Relaxed surfaces of BN2MgLi (I-4m2)

Miller indices refer to the conventional cell with roughly a = 3.8 Å, c = 8.9 Å. A slab's termination, or an adsorbate's site, needn't be the most stable one. Unless it was free, the lattice is the bulk crystal's, which may come from another functional.

A (101) slab (5 B, 5 Li, 5 Mg and 10 N atoms), relaxed in r2SCAN with the first 11 atoms held:
25
Lattice="3.7665 0 0 -1.8833 4.813 0 0 0 29.918" pbc="T T F"
B 1.883 1.865 11.493
N 1.883 3.093 12.015
Mg 0 3.903 12.359
Li 1.883 3.166 14.092
N 0 3.977 14.437
B 1.883 0.392 14.959
N 1.883 1.619 15.481
Mg 0 2.43 15.826
Li 1.883 1.693 17.559
N 0 2.503 17.903
B 0 3.731 18.425
Li 0 1.59 7.219
N 1.883 2.171 7.597
B 1.883 3.409 8.056
N 1.883 4.658 8.551
Mg 1.883 0.611 8.876
Li 1.883 4.658 10.601
N 1.883 0.633 10.996
N 1.883 0.141 18.966
Mg 0 0.948 19.259
Li 1.883 0.209 20.989
N 0 0.961 21.387
B 0 2.183 21.915
N 0 3.427 22.41
Mg 1.883 4.124 22.584

A (100) slab (6 B, 6 Li, 6 Mg and 12 N atoms), relaxed in r2SCAN:
30
Lattice="3.7665 0 0 0 8.8584 0 0 0 23.7363" pbc="T T F"
B 0 0.06 7.147
N 0 1.414 7.096
Li 1.883 6.954 7.131
Mg 1.883 2.043 7.283
N 0 7.607 7.259
B 1.883 4.406 9.025
N 1.883 5.735 8.999
Mg 0 6.624 9.021
Li 0 2.241 9.068
N 1.883 3.068 9.054
N 0 1.28 10.91
Mg 1.883 2.157 10.934
Li 1.883 6.59 10.914
N 0 7.469 10.936
B 0 8.802 10.92
Li 0 2.161 12.822
N 1.883 3.04 12.801
B 1.883 4.373 12.816
N 1.883 5.709 12.827
Mg 0 6.587 12.802
N 0 1.306 14.738
Mg 1.883 2.194 14.715
Li 1.883 6.671 14.668
N 0 7.497 14.683
B 0 8.835 14.711
N 1.883 3.178 16.477
Mg 0 6.472 16.453
Li 0 2.525 16.606
B 1.883 4.49 16.589
N 1.883 5.843 16.64

A (213) slab (7 B, 7 Li, 7 Mg and 14 N atoms), relaxed in r2SCAN with the first 13 atoms held:
35
Lattice="5.1683 0 0 1.3725 8.3096 0 0 0 24.4205" pbc="T T F"
Li 5.007 7.709 10.381
B 1.051 0.68 10.747
Mg 3.635 1.961 11.113
N 2.194 0.491 11.408
N 5.076 5.991 11.549
Li 3.635 4.521 11.844
B 1.051 5.802 12.21
Mg 3.635 7.082 12.576
N 2.194 5.613 12.871
N 3.704 2.803 13.012
Li 2.263 1.334 13.308
B 4.847 2.614 13.673
Mg 2.263 3.894 14.039
N 2.633 7.113 7.257
Li 1.468 5.558 7.428
B 3.781 7.009 7.88
Mg 1.328 8.037 8.318
N 4.939 6.862 8.557
N 1.3 4.067 8.762
Li 5.194 2.679 9.086
B 2.453 3.858 9.358
Mg 5.009 5.158 9.621
N 3.627 3.65 9.992
N 5.09 0.874 10.064
N 0.802 2.416 14.386
N 3.671 7.924 14.492
Li 2.268 6.389 14.742
B 4.801 7.775 15.178
Mg 0.748 0.618 15.25
N 5.952 7.614 15.829
N 2.207 4.75 15.921
Li 0.645 3.482 16.153
B 3.396 4.652 16.56
Mg 5.94 5.867 16.815
N 4.565 4.55 17.142

A (112) slab (6 B, 6 Li, 6 Mg and 12 N atoms), relaxed in r2SCAN:
30
Lattice="5.1683 0 0 0 5.3267 0 0 0 27.107" pbc="T T F"
N 1.316 0.002 7.316
B 2.479 0.004 7.912
Li 0.008 4.079 7.898
Mg 5.161 1.186 8.051
N 3.661 5.307 8.569
N 5.103 2.688 9.397
Li 3.604 1.326 10.118
B 1.074 2.684 10.101
Mg 3.65 4.001 10.123
N 2.198 2.671 10.813
N 3.701 0.005 11.735
B 4.845 0.006 12.42
Mg 2.261 1.336 12.414
Li 2.266 4.001 12.413
N 0.823 0.006 13.103
N 2.33 2.669 14.004
Li 0.886 1.337 14.694
B 3.476 2.67 14.687
Mg 0.891 3.999 14.693
N 4.619 2.668 15.372
N 0.955 0.007 16.294
B 2.078 0.021 17.006
Mg 4.671 1.338 16.984
Li 4.717 3.99 16.989
N 3.218 0.025 17.71
N 4.66 2.644 18.538
Mg 3.16 3.849 19.056
Li 3.144 1.415 19.209
B 0.673 2.667 19.195
N 1.837 2.665 19.791

A (116) slab (16 B, 16 Li, 16 Mg and 32 N atoms), relaxed in r2SCAN:
80
Lattice="9.1355 0 0 0 10.6534 0 0 0 24.6502" pbc="T T F"
Li 4.633 6.756 7.533
N 5.692 8.351 7.465
Mg 5.463 10.288 7.527
N 7.19 0.824 7.613
B 8.481 0.344 7.778
Li 8.281 6.542 8.134
N 0.531 10.62 8.165
Li 2.164 4.31 8.287
N 0.521 5.326 8.25
Li 2.411 9.401 8.445
N 3.787 0.263 8.512
B 6.519 8.161 8.48
Mg 2.061 1.256 8.596
B 7.198 1.828 8.575
N 3.63 5.646 8.714
Mg 1.822 6.525 9.032
N 7.401 7.935 9.475
N 7.361 2.583 9.614
Mg 8.971 4.137 9.629
B 4.353 0.136 9.73
Mg 9.018 9.2 9.745
N 1.451 2.657 9.848
B 4.385 5.487 9.79
N 1.711 8.357 9.892
Li 9.053 1.424 10.147
N 5.137 5.34 10.897
Li 6.65 9.257 10.931
N 5.018 10.634 10.867
B 2.087 2.682 11.031
Li 6.634 3.939 10.993
Mg 6.843 6.586 10.984
Mg 6.624 1.26 11.129
B 2.299 8.172 11.07
N 8.214 10.58 11.123
N 8.204 5.093 11.323
N 2.69 2.686 12.218
N 2.911 7.955 12.231
B 8.952 10.492 12.249
Li 4.25 1.348 12.348
Mg 4.327 4.009 12.252
Li 4.522 6.675 12.302
N 5.86 2.628 12.419
B 8.955 5.165 12.401
N 6.082 8.013 12.432
Mg 4.445 9.335 12.398
N 0.568 10.42 13.327
N 0.558 5.253 13.527
Mg 2.148 6.587 13.522
B 6.473 2.845 13.58
B 6.685 8.009 13.619
Mg 1.929 1.259 13.666
Li 2.121 3.93 13.719
Li 2.138 9.266 13.658
N 3.634 0.013 13.753
N 3.754 5.307 13.784
Li 8.855 6.751 14.503
N 7.061 3.031 14.758
N 7.32 7.984 14.802
B 4.387 0.16 14.86
Mg 8.889 3.873 14.905
B 4.418 5.462 14.92
N 1.411 7.909 15.036
Mg 8.936 9.463 15.021
N 1.371 2.608 15.175
Mg 6.949 1.198 15.619
N 5.142 0.319 15.936
N 4.985 5.589 16.138
Mg 6.711 6.583 16.054
B 1.574 7.154 16.076
B 2.253 2.834 16.17
Li 6.361 4.074 16.205
N 8.25 0 16.4
Li 6.607 9.636 16.363
Li 0.491 1.215 16.516
N 8.241 5.293 16.486
B 0.291 5.67 16.872
N 1.582 6.15 17.037
Li 4.139 1.43 17.117
Mg 3.308 4.961 17.123
N 3.08 3.024 17.185
